Relaxed structures: BiOBr on PtTe2

In the stack, the two sheets are strained by up to about 3% to share a cell.

The stack (Bi22Br22O22Pt12Te24), relaxed in r2SCAN+rVV10:
102
Lattice="12.1069 0 0 -3.8264 13.642 0 0 0 26.1611" pbc="T T F"
Te 2.021 1.124 7.014
Te 6.062 1.121 7.011
Te 10.1 1.126 7.013
Te 0.065 4.533 7.019
Te 4.094 4.531 7.019
Te 8.133 4.527 7.016
Te -1.907 7.931 7.013
Te 2.13 7.939 7.017
Te 6.161 7.938 7.016
Te 0.162 11.346 7.008
Te 4.199 11.352 7.012
Te 8.228 11.352 7.011
Pt -0.001 0.001 8.406
Pt 8.075 0.004 8.4
Pt 2.072 3.411 8.414
Pt 6.107 3.408 8.407
Pt 10.147 3.414 8.409
Pt 0.106 6.823 8.413
Pt 4.139 6.821 8.414
Pt 8.173 6.817 8.407
Pt -1.866 10.227 8.395
Pt 2.175 10.233 8.403
Pt 6.206 10.232 8.406
Pt 0.209 13.64 8.395
Te 0.052 2.29 9.808
Te 4.087 2.281 9.795
Te 8.128 2.295 9.793
Te 2.117 5.703 9.814
Te 6.148 5.698 9.805
Te 10.187 5.708 9.804
Te 0.142 9.123 9.791
Te 4.182 9.114 9.806
Te 8.211 9.108 9.791
Te -1.817 12.511 9.781
Te 2.224 12.531 9.78
Te 6.257 12.521 9.8
Br 10.588 0.793 13.435
Br 6.925 2.027 13.449
Br -0.353 4.509 13.435
Br 8.102 5.752 13.436
Br 4.45 6.99 13.435
Br 5.609 10.71 13.436
Br 3.282 3.28 13.45
Br 0.81 8.219 13.454
Br 9.276 9.479 13.452
Br 1.952 11.939 13.467
Br -1.689 13.206 13.466
Bi 0.889 2.032 15.048
Bi 9.348 3.271 15.049
Bi 5.695 4.513 15.048
Bi 2.047 5.751 15.045
Bi -1.603 6.989 15.049
Bi 6.852 8.231 15.049
Bi 3.204 9.47 15.049
Bi 4.539 0.793 15.052
Bi -0.446 10.71 15.052
Bi 8.011 11.952 15.051
Bi 4.364 13.191 15.051
O 0.307 0.17 16.305
O 6.363 0.169 16.319
O 2.712 1.413 16.321
O 8.766 1.41 16.303
O 5.116 2.651 16.307
O 11.169 2.652 16.319
O 1.467 3.891 16.306
O 7.521 3.891 16.317
O 3.873 5.132 16.319
O 9.925 5.131 16.303
O 0.222 6.37 16.319
O 6.276 6.373 16.302
O 2.627 7.611 16.306
O 8.679 7.611 16.318
O -1.023 8.85 16.305
O 5.032 8.85 16.318
O 1.38 10.089 16.32
O 7.433 10.092 16.303
O -2.271 11.332 16.319
O 3.785 11.33 16.305
O 0.132 12.572 16.308
O 6.185 12.571 16.317
Bi 10.593 0.791 17.576
Bi 6.942 2.031 17.575
Bi 3.291 3.271 17.576
Bi -0.356 4.512 17.575
Bi 8.1 5.75 17.575
Bi 4.448 6.99 17.575
Bi 0.801 8.23 17.575
Bi 9.258 9.471 17.575
Bi 5.607 10.71 17.576
Bi 1.958 11.952 17.574
Bi -1.691 13.192 17.575
Br 4.539 0.791 19.177
Br 0.888 2.029 19.177
Br 9.346 3.27 19.177
Br 5.697 4.51 19.178
Br 2.047 5.751 19.178
Br -1.604 6.99 19.178
Br 6.854 8.231 19.177
Br 3.206 9.472 19.179
Br -0.446 10.712 19.177
Br 8.011 11.951 19.177
Br 4.362 13.192 19.178
